Relaxed surfaces of CuW2N3 (P63/mmc)

Miller indices refer to the conventional cell with roughly a = 2.9 Å, c = 18.0 Å. A slab's termination, or an adsorbate's site, needn't be the most stable one. Unless it was free, the lattice is the bulk crystal's, which may come from another functional.

A (0001) slab with N3W2 beyond the crystal's formula (Cu2N9W6), relaxed in r2SCAN:
17
Lattice="2.8815 0 0 -1.4407 2.4954 0 0 0 37.9613" pbc="T T F"
N 0 0 7.426
W 0 1.664 8.542
N 0 0 10.038
W 0 1.664 11.421
N 0 0 12.636
Cu 0 0 14.491
N 0 0 16.352
W 1.441 0.832 17.563
N 0 0 18.981
W 1.441 0.832 20.398
N 0 0 21.61
Cu 0 0 23.47
N 0 0 25.325
W 0 1.664 26.54
N 0 0 27.923
W 0 1.664 29.419
N 0 0 30.535

A (0001) slab with Cu2N4 beyond the crystal's formula (Cu6N16W8), relaxed in r2SCAN:
30
Lattice="2.8815 0 0 0 4.9908 0 0 0 36.4219" pbc="T T F"
N 0.841 3.2 7.467
N 0.636 4.332 7.47
Cu 0.288 0.072 9.219
Cu 1.205 2.47 9.214
N 2.88 0.007 11.085
N 1.436 2.495 11.086
W 1.44 0.838 12.302
W 2.877 3.333 12.299
N 2.88 0.003 13.717
N 1.436 2.499 13.72
W 1.438 0.835 15.14
W 2.878 3.331 15.139
N 2.879 0.003 16.351
N 1.438 2.498 16.351
Cu 0 0 18.211
Cu 1.441 2.495 18.211
N 1.444 2.492 20.071
N 0.002 4.988 20.071
W 0.003 1.66 21.283
W 1.444 4.155 21.282
N 1.445 2.492 22.702
N 0.002 4.988 22.705
W 0.004 1.658 24.123
W 1.441 4.153 24.12
N 1.446 2.496 25.336
N 0.002 4.983 25.337
Cu 1.677 2.521 27.208
Cu 2.594 4.918 27.202
N 2.246 0.659 28.952
N 2.04 1.791 28.955

A (0001) slab with Cu beyond the crystal's formula (Cu3N6W4), relaxed in r2SCAN:
13
Lattice="2.8815 0 0 -1.4407 2.4954 0 0 0 32.7013" pbc="T T F"
Cu 0 0 7.326
N 0 0 9.23
W 0 1.664 10.432
N 0 0 11.867
W 0 1.664 13.279
N 0 0 14.492
Cu 0 0 16.351
N 0 0 18.21
W 1.441 0.832 19.422
N 0 0 20.835
W 1.441 0.832 22.269
N 0 0 23.471
Cu 0 0 25.375
